Relaxed surfaces of Sb4Se5S (R3m)

Miller indices refer to the conventional cell with roughly a = 4.0 Å, c = 57.6 Å. A slab's termination, or an adsorbate's site, needn't be the most stable one. Unless it was free, the lattice is the bulk crystal's, which may come from another functional.

A (0001) slab (1 S, 4 Sb and 5 Se atoms), relaxed in r2SCAN+rVV10 with the first 4 atoms held:
10
Lattice="4.0066 0 0 -2.0033 3.4698 0 0 0 30.6974" pbc="T T F"
Sb 0 0 12.466
Se 0 2.313 14.023
Se 2.003 1.157 16.85
Sb 0 0 18.41
Se 0 0 7.147
Sb 0 2.313 8.695
Se 2.003 1.157 10.584
Se 0 2.313 20.291
Sb 2.003 1.157 22.19
S 0 0 23.545

A (11-20) slab (6 S, 24 Sb and 30 Se atoms), relaxed in r2SCAN+rVV10 with the first 20 atoms held:
60
Lattice="6.9396 0 0 2.3132 19.2006 0 0 0 24.2965" pbc="T T F"
Se 0 0 11.147
Sb 2.313 1.886 11.147
S 4.626 3.25 11.147
Se 6.94 6.033 11.147
Sb 2.313 7.582 11.147
Se 4.626 9.479 11.147
Sb 6.94 11.359 11.147
Se 2.313 12.916 11.147
Se 4.626 15.743 11.147
Sb 6.94 17.303 11.147
Se 3.47 0 13.15
Sb 5.783 1.886 13.15
S 1.157 3.25 13.15
Se 3.47 6.033 13.15
Sb 5.783 7.582 13.15
Se 1.157 9.479 13.15
Sb 3.47 11.359 13.15
Se 5.783 12.916 13.15
Se 8.096 15.743 13.15
Sb 3.47 17.303 13.15
Se 6.796 6.206 7.046
Se 0.039 0.015 7.095
Sb 2.029 7.568 7.077
Se 4.641 9.497 7.08
Sb 7.246 11.429 7.079
Se 2.483 12.795 7.056
Se 4.511 15.915 7.069
Sb 6.693 17.278 7.103
Sb 2.652 1.976 7.158
S 4.744 3.205 7.214
Se 1.17 9.497 8.794
Se 5.847 19.195 8.837
Sb 6.021 1.778 8.868
S 1.37 3.198 8.911
Se 3.305 6.156 8.908
Sb 5.592 7.712 8.865
Sb 3.681 11.267 8.864
Se 5.971 12.834 8.913
Se 7.966 15.846 8.924
Sb 3.308 17.413 8.886
Sb 2.551 1.778 15.429
S 4.84 3.198 15.386
Se 6.775 6.156 15.389
Sb 2.122 7.712 15.431
Sb 7.151 11.267 15.433
Se 2.501 12.834 15.384
Se 4.497 15.846 15.372
Sb 6.777 17.413 15.411
Se 4.64 9.497 15.503
Se 2.377 19.195 15.46
Sb 6.122 1.976 17.138
S 1.274 3.205 17.083
Se 3.508 0.015 17.202
Sb 5.499 7.568 17.219
Se 1.171 9.497 17.216
Sb 3.776 11.429 17.218
Se 5.953 12.795 17.24
Se 7.981 15.915 17.227
Sb 3.223 17.278 17.193
Se 3.326 6.206 17.25

A (0001) slab (1 S, 4 Sb and 5 Se atoms), relaxed in r2SCAN+rVV10 with the first 4 atoms held:
10
Lattice="4.0066 0 0 -2.0033 3.4698 0 0 0 30.6532" pbc="T T F"
Sb 0 0 12.483
S 0 2.313 13.847
Se 2.003 1.157 16.63
Sb 0 0 18.179
Se 0 0 7.147
Sb 0 2.313 8.703
Se 2.003 1.157 10.595
Se 0 2.313 20.062
Sb 2.003 1.157 21.951
Se 0 0 23.499

A (10-17) slab (4 S, 16 Sb and 20 Se atoms), relaxed in r2SCAN+rVV10 with the first 15 atoms held:
40
Lattice="4.0066 0 0 -2.0033 20.8377 0 0 0 27.0844" pbc="T T F"
Sb 0 13.163 11.465
Se 2.003 15.047 11.926
Se 0 18.101 11.893
Sb 2.003 19.988 12.353
Se 2.003 1.348 12.681
Sb 0 3.535 13.014
Se 0 8.255 13.534
S 2.003 5.241 13.55
Sb 2.003 10.132 13.998
Se 0 12.33 14.327
Sb 2.003 14.511 14.662
Se 0 16.395 15.123
Se 2.003 19.45 15.09
Sb 2.003 0.499 15.55
Se 0 2.696 15.879
Se 0 5.182 7.294
Sb 2.003 6.878 7.595
Se 0 9.483 7.91
Sb 2.003 11.476 8.315
Se 2.003 16.65 8.817
Se 0 13.498 8.873
Sb 0 18.328 9.205
Se 0 0.038 9.563
Sb 2.003 1.928 10.021
Se 2.003 6.784 10.264
S 0 3.817 10.611
Sb 0 8.684 10.613
Se 2.003 10.946 10.892
Sb 2.003 4.952 16.298
Se 2.003 9.778 16.515
S 0 6.684 16.741
Sb 0 11.829 17
Se 2.003 13.744 17.445
Sb 0 16.218 17.81
Se 2.003 0.142 18.113
Se 2.003 17.909 18.165
Sb 0 2.188 18.538
Se 2.003 4.133 19.004
Sb 0 6.653 19.287
S 2.003 8.18 19.524

A (1 0 -1 10) slab (4 S, 16 Sb and 20 Se atoms), relaxed in r2SCAN+rVV10 with the first 20 atoms held:
40
Lattice="4.0066 0 0 0 22.4151 0 0 0 23.6988" pbc="T T F"
Se 2.003 9.308 10.112
Se 0 20.421 10.169
Sb 0 11.241 10.298
Se 2.003 13.463 10.31
Sb 0 15.675 10.327
Se 0 2.152 10.372
Sb 2.003 4.359 10.393
Sb 2.003 22.345 10.361
Se 0 6.289 10.58
S 2.003 17.44 10.614
Se 0 11.098 13.084
Se 2.003 22.212 13.141
Sb 0 1.72 13.333
Se 2.003 3.942 13.344
Sb 2.003 13.031 13.27
Se 0 15.253 13.282
Sb 2.003 17.466 13.3
Sb 0 6.149 13.365
Se 2.003 8.08 13.553
S 0 19.231 13.587
Se 0 7.426 7.28
Se 2.003 18.516 7.341
Sb 2.003 9.14 7.421
Se 0 11.717 7.412
Se 2.003 0.337 7.48
Sb 0 20.226 7.476
Sb 0 2.274 7.646
Sb 2.003 13.65 7.605
Se 2.003 4.383 7.817
S 0 15.607 7.897
Se 2.003 13.001 15.845
Se 0 1.721 15.913
Sb 0 15.099 16
Sb 2.003 3.808 16.069
Sb 0 19.506 16.133
Se 0 5.77 16.23
Sb 2.003 8.277 16.237
Se 2.003 17.041 16.165
S 2.003 21.052 16.222
Se 0 10.001 16.352
